Relaxed surfaces of MnAlCu2 (Fm-3m)

Miller indices refer to the conventional cell with roughly a = 5.9 Å. A slab's termination, or an adsorbate's site, needn't be the most stable one. Unless it was free, the lattice is the bulk crystal's, which may come from another functional.

A (110) slab (5 Al, 10 Cu and 5 Mn atoms, net moment 20.4 μB), relaxed in r2SCAN:
20
Lattice="4.1767 0 0 0 5.9067 0 0 0 22.6334" pbc="T T F"
Mn 0 0 7.026
Al 0 2.953 7.144
Cu 2.088 1.543 7.2
Cu 2.088 4.364 7.2
Al 2.088 0 9.191
Cu 0 1.454 9.217
Cu 0 4.453 9.217
Mn 2.088 2.953 9.278
Mn 0 0 11.317
Cu 2.088 1.436 11.317
Al 0 2.953 11.317
Cu 2.088 4.471 11.317
Al 2.088 0 13.442
Cu 0 1.454 13.416
Mn 2.088 2.953 13.355
Cu 0 4.453 13.416
Cu 2.088 1.543 15.433
Cu 2.088 4.364 15.433
Al 0 2.953 15.49
Mn 0 0 15.607

A (331) slab (16 Al, 32 Cu and 16 Mn atoms, net moment 64.3 μB), relaxed in r2SCAN:
64
Lattice="4.1767 0 0 0 18.2057 0 0 0 25.1208" pbc="T T F"
Mn 0 18.151 7.26
Cu 0 7.494 7.629
Cu 2.088 16.641 7.622
Al 2.088 6.12 7.797
Al 0 15.305 7.863
Cu 0 4.841 8.235
Cu 2.088 13.951 8.228
Mn 2.088 3.333 8.342
Mn 0 12.46 8.426
Cu 2.088 11.041 8.834
Cu 0 1.981 8.86
Cu 2.088 8.308 8.973
Al 2.088 0.523 9.094
Al 0 9.62 9.163
Cu 0 17.23 9.613
Mn 0 6.812 9.906
Mn 2.088 15.795 9.95
Cu 2.088 5.24 10.153
Cu 0 14.344 10.235
Al 0 3.883 10.531
Al 2.088 12.906 10.519
Cu 2.088 2.442 10.796
Cu 0 11.477 10.909
Mn 2.088 9.973 11.089
Mn 0 0.982 11.207
Cu 2.088 17.754 11.534
Cu 0 8.655 11.658
Al 2.088 7.203 11.781
Al 0 16.257 11.939
Cu 0 5.827 12.287
Cu 2.088 14.796 12.261
Mn 2.088 4.352 12.536
Mn 0 13.375 12.585
Cu 2.088 11.9 12.834
Cu 0 2.93 12.86
Al 2.088 1.469 13.181
Al 0 10.523 13.34
Cu 2.088 9.071 13.462
Cu 0 18.178 13.587
Mn 2.088 16.745 13.914
Mn 0 7.754 14.031
Cu 2.088 6.25 14.212
Cu 0 15.284 14.325
Al 0 4.821 14.602
Al 2.088 13.844 14.59
Cu 2.088 3.383 14.885
Cu 0 12.486 14.968
Mn 0 1.932 15.171
Mn 2.088 10.915 15.214
Cu 2.088 0.496 15.508
Al 2.088 8.107 15.957
Al 0 17.204 16.027
Cu 0 9.418 16.148
Cu 0 6.685 16.287
Cu 2.088 15.745 16.261
Mn 2.088 5.266 16.695
Mn 0 14.394 16.779
Cu 0 3.776 16.893
Cu 2.088 12.885 16.886
Al 2.088 2.422 17.258
Al 0 11.607 17.324
Cu 0 1.085 17.499
Cu 2.088 10.232 17.492
Mn 2.088 17.781 17.86

A (111) slab (3 Al, 6 Cu and 3 Mn atoms, net moment 11.8 μB), relaxed in r2SCAN with the first 4 atoms held:
12
Lattice="4.1767 0 0 -2.0883 3.6171 0 0 0 23.6582" pbc="T T F"
Mn 0 2.411 10.55
Cu 2.088 1.206 11.403
Al 0 0 12.255
Cu 0 2.411 13.108
Mn 0 0 7.178
Cu 0 2.411 8.03
Al 2.088 1.206 8.753
Cu 0 0 9.71
Mn 2.088 1.206 13.935
Cu 0 0 15.12
Al 0 2.411 15.623
Cu 2.088 1.206 16.31

A (211) slab (9 Al, 18 Cu and 9 Mn atoms, net moment 34.9 μB), relaxed in r2SCAN:
36
Lattice="4.1767 0 0 0 10.2307 0 0 0 23.9256" pbc="T T F"
Mn 0 10.172 7.229
Cu 0 2.545 7.319
Al 0 5.101 7.287
Cu 0 7.633 7.385
Cu 2.088 3.947 7.964
Al 2.088 1.481 8.245
Mn 2.088 6.532 8.22
Cu 2.088 9.086 8.229
Mn 0 3.506 9.537
Cu 0 0.938 9.62
Al 0 8.586 9.618
Cu 0 6.053 9.654
Cu 2.088 2.514 10.697
Cu 2.088 7.602 10.658
Mn 2.088 10.186 10.722
Al 2.088 5.079 10.753
Cu 0 4.25 11.939
Al 0 1.705 11.963
Mn 0 6.82 11.963
Cu 0 9.391 11.986
Cu 2.088 0.896 13.228
Mn 2.088 3.455 13.203
Al 2.088 8.562 13.173
Cu 2.088 6.039 13.268
Cu 0 2.472 14.305
Al 0 5.055 14.308
Cu 0 7.588 14.272
Mn 0 10.135 14.388
Al 2.088 1.93 15.681
Cu 2.088 4.555 15.697
Mn 2.088 7.109 15.705
Cu 2.088 9.694 15.962
Cu 0 6.008 16.54
Cu 0 0.865 16.607
Al 0 8.54 16.639
Mn 0 3.469 16.697
